Relaxed surfaces of InCr2Na2S6 (C2/m)

Miller indices refer to the conventional cell with roughly a = 6.2 Å, b = 10.7 Å, c = 7.0 Å, beta = 107.1°. A slab's termination, or an adsorbate's site, needn't be the most stable one. Unless it was free, the lattice is the bulk crystal's, which may come from another functional.

A (131) slab with H added as an adsorbate (8 Cr, 1 H, 4 In, 8 Na and 24 S atoms, net moment 21 μB), relaxed in r2SCAN with the first 22 atoms held:
45
Lattice="8.6977 0 0 -4.1649 9.6696 0 0 0 23.3017" pbc="T T F"
S 4.353 1.776 5.968
S 6.002 5.363 6.145
Na 1.483 1.252 6.298
Na 3.176 4.696 6.336
S -1.164 8.468 6.348
S 1.603 7.22 6.415
In 6.566 2.975 6.605
S 0.375 4.031 6.637
S 7.365 0.54 6.657
Cr -0.587 6.254 6.723
Cr 0.892 9.456 6.794
Na 5.357 5.491 8.945
S -0.576 6.176 8.987
Na -1.775 8.806 9.025
S 0.986 9.638 8.993
Cr 7.492 0.707 9.105
S 1.001 1.606 9.086
S 6.752 3.005 9.138
Cr 0.303 3.905 9.092
In 1.899 7.072 9.066
S 2.613 4.645 9.252
S 4.208 8.135 9.265
S 7.401 0.598 11.549
S 0.305 4.077 11.532
S 4.871 5.733 11.644
In 1.049 1.636 11.698
Cr 2.604 4.836 11.688
S 1.925 7.141 11.714
Cr 4.144 8.043 11.704
S 3.525 2.585 11.83
S -2.227 8.818 11.84
Na 0.516 9.615 11.8
Na 6.262 3.231 11.865
Cr 3.481 2.503 14.092
In 4.916 5.679 14.148
Cr -2.126 9.039 14.112
S 2.49 4.713 14.153
S 1.28 1.569 14.332
S 4.336 8.114 14.264
Na -0.259 3.944 14.405
S 4.118 0.293 14.521
Na 1.579 7.586 14.475
S -1.213 6.761 14.63
S 5.599 3.392 14.728
H -1.45 6.831 15.954

A (131) slab with H added as an adsorbate (8 Cr, 1 H, 4 In, 8 Na and 24 S atoms, net moment 21 μB), relaxed in r2SCAN with the first 22 atoms held:
45
Lattice="8.6977 0 0 -4.1649 9.6696 0 0 0 23.3017" pbc="T T F"
S 4.353 1.776 5.968
S 6.002 5.363 6.145
Na 1.483 1.252 6.298
Na 3.176 4.696 6.336
S -1.164 8.468 6.348
S 1.603 7.22 6.415
In 6.566 2.975 6.605
S 0.375 4.031 6.637
S 7.365 0.54 6.657
Cr -0.587 6.254 6.723
Cr 0.892 9.456 6.794
Na 5.357 5.491 8.945
S -0.576 6.176 8.987
Na -1.775 8.806 9.025
S 0.986 9.638 8.993
Cr 7.492 0.707 9.105
S 1.001 1.606 9.086
S 6.752 3.005 9.138
Cr 0.303 3.905 9.092
In 1.899 7.072 9.066
S 2.613 4.645 9.252
S 4.208 8.135 9.265
S 0.309 4.076 11.542
S 7.403 0.593 11.554
S 4.877 5.726 11.636
In 1.045 1.637 11.703
Cr 2.612 4.832 11.689
S 1.933 7.137 11.721
Cr 4.152 8.038 11.702
S 3.534 2.584 11.824
S -2.226 8.836 11.81
Na 0.526 9.609 11.789
Na 6.279 3.225 11.869
H -0.849 6.482 13.126
Cr 3.496 2.485 14.083
In 4.945 5.658 14.141
Cr -2.087 9.006 14.084
S 2.508 4.696 14.151
S 1.311 1.54 14.341
S 4.38 8.092 14.271
S -1.14 6.705 14.425
S 4.146 0.274 14.499
Na -0.237 3.88 14.499
Na 1.629 7.592 14.512
S 5.608 3.368 14.726

A (131) slab with OH added as an adsorbate (8 Cr, 1 H, 4 In, 8 Na, 1 O and 24 S atoms, net moment 21 μB), relaxed in r2SCAN with the first 22 atoms held:
46
Lattice="8.6977 0 0 -4.1649 9.6696 0 0 0 23.3017" pbc="T T F"
S 4.353 1.776 5.968
S 6.002 5.363 6.145
Na 1.483 1.252 6.298
Na 3.176 4.696 6.336
S -1.164 8.468 6.348
S 1.603 7.22 6.415
In 6.566 2.975 6.605
S 0.375 4.031 6.637
S 7.365 0.54 6.657
Cr -0.587 6.254 6.723
Cr 0.892 9.456 6.794
Na 5.357 5.491 8.945
S -0.576 6.176 8.987
Na -1.775 8.806 9.025
S 0.986 9.638 8.993
Cr 7.492 0.707 9.105
S 1.001 1.606 9.086
S 6.752 3.005 9.138
Cr 0.303 3.905 9.092
In 1.899 7.072 9.066
S 2.613 4.645 9.252
S 4.208 8.135 9.265
S 7.411 0.633 11.542
S 0.288 4.11 11.562
Na 0.544 9.588 11.625
In 1.021 1.688 11.722
Cr 2.598 4.861 11.715
S 4.86 5.748 11.7
S 1.898 7.153 11.701
Cr 4.109 8.047 11.691
S 3.452 2.578 11.923
Na 6.216 3.25 11.875
S -2.256 8.803 11.887
S 4.179 8.239 14.142
Cr -2.292 8.968 14.109
S 4.122 0.334 14.197
Cr 3.442 2.627 14.228
S 2.516 4.803 14.198
In 5.034 5.802 14.227
S 1.305 1.545 14.465
Na -0.273 4.005 14.462
Na 1.357 7.344 14.502
S 5.619 3.419 14.75
S -1.523 7.048 15.014
H 5.885 0.385 15.457
O 0.949 9.467 15.47

A (131) slab with OH added as an adsorbate (8 Cr, 1 H, 4 In, 8 Na, 1 O and 24 S atoms, net moment 19 μB), relaxed in r2SCAN with the first 22 atoms held:
46
Lattice="8.6977 0 0 -4.1649 9.6696 0 0 0 23.3017" pbc="T T F"
S 4.353 1.776 5.968
S 6.002 5.363 6.145
Na 1.483 1.252 6.298
Na 3.176 4.696 6.336
S -1.164 8.468 6.348
S 1.603 7.22 6.415
In 6.566 2.975 6.605
S 0.375 4.031 6.637
S 7.365 0.54 6.657
Cr -0.587 6.254 6.723
Cr 0.892 9.456 6.794
Na 5.357 5.491 8.945
S -0.576 6.176 8.987
Na -1.775 8.806 9.025
S 0.986 9.638 8.993
Cr 7.492 0.707 9.105
S 1.001 1.606 9.086
S 6.752 3.005 9.138
Cr 0.303 3.905 9.092
In 1.899 7.072 9.066
S 2.613 4.645 9.252
S 4.208 8.135 9.265
S 7.433 0.621 11.525
S 0.269 4.119 11.532
Cr 2.587 4.837 11.744
S 4.827 5.737 11.654
S 1.879 7.163 11.697
Cr 4.1 8.03 11.684
Na 4.683 0.03 11.754
In 1.06 1.705 11.752
S -2.256 8.758 11.803
Na 6.201 3.231 11.901
S 3.438 2.601 12.027
Cr -2.232 8.967 13.986
S 2.455 4.768 14.104
S 4.186 8.156 14.133
In 5.034 5.751 14.192
S 3.999 0.291 14.388
S 1.145 1.441 14.408
Cr 3.342 2.472 14.542
Na 1.36 7.5 14.482
Na -0.277 3.963 14.593
S 5.629 3.425 14.71
S -1.493 7.032 14.864
O 3.071 2.809 16.279
H 3.873 3.196 16.66

A (131) slab (8 Cr, 4 In, 8 Na and 24 S atoms, net moment 20 μB), relaxed in r2SCAN with the first 22 atoms held:
44
Lattice="8.6977 0 0 -4.1649 9.6696 0 0 0 23.3017" pbc="T T F"
S 4.353 1.776 5.968
S 6.002 5.363 6.145
Na 1.483 1.252 6.298
Na 3.176 4.696 6.336
S -1.164 8.468 6.348
S 1.603 7.22 6.415
In 6.566 2.975 6.605
S 0.375 4.031 6.637
S 7.365 0.54 6.657
Cr -0.587 6.254 6.723
Cr 0.892 9.456 6.794
Na 5.357 5.491 8.945
S -0.576 6.176 8.987
Na -1.775 8.806 9.025
S 0.986 9.638 8.993
Cr 7.492 0.707 9.105
S 1.001 1.606 9.086
S 6.752 3.005 9.138
Cr 0.303 3.905 9.092
In 1.899 7.072 9.066
S 2.613 4.645 9.252
S 4.208 8.135 9.265
S 7.403 0.612 11.536
S 0.302 4.105 11.549
In 1.014 1.677 11.737
Cr 2.612 4.844 11.709
S 4.86 5.742 11.664
S 1.917 7.142 11.715
Cr 4.124 8.043 11.698
S 3.493 2.573 11.811
S -2.236 8.781 11.808
Na 0.524 9.609 11.777
Na 6.255 3.255 11.856
Cr -2.139 8.958 14.008
Cr 3.507 2.493 14.072
S 4.25 8.208 14.143
S 2.541 4.713 14.163
In 5.047 5.771 14.195
S 1.319 1.527 14.387
S 4.081 0.278 14.452
Na -0.251 4.052 14.465
Na 1.439 7.499 14.504
S 5.615 3.379 14.651
S -1.435 6.963 14.828
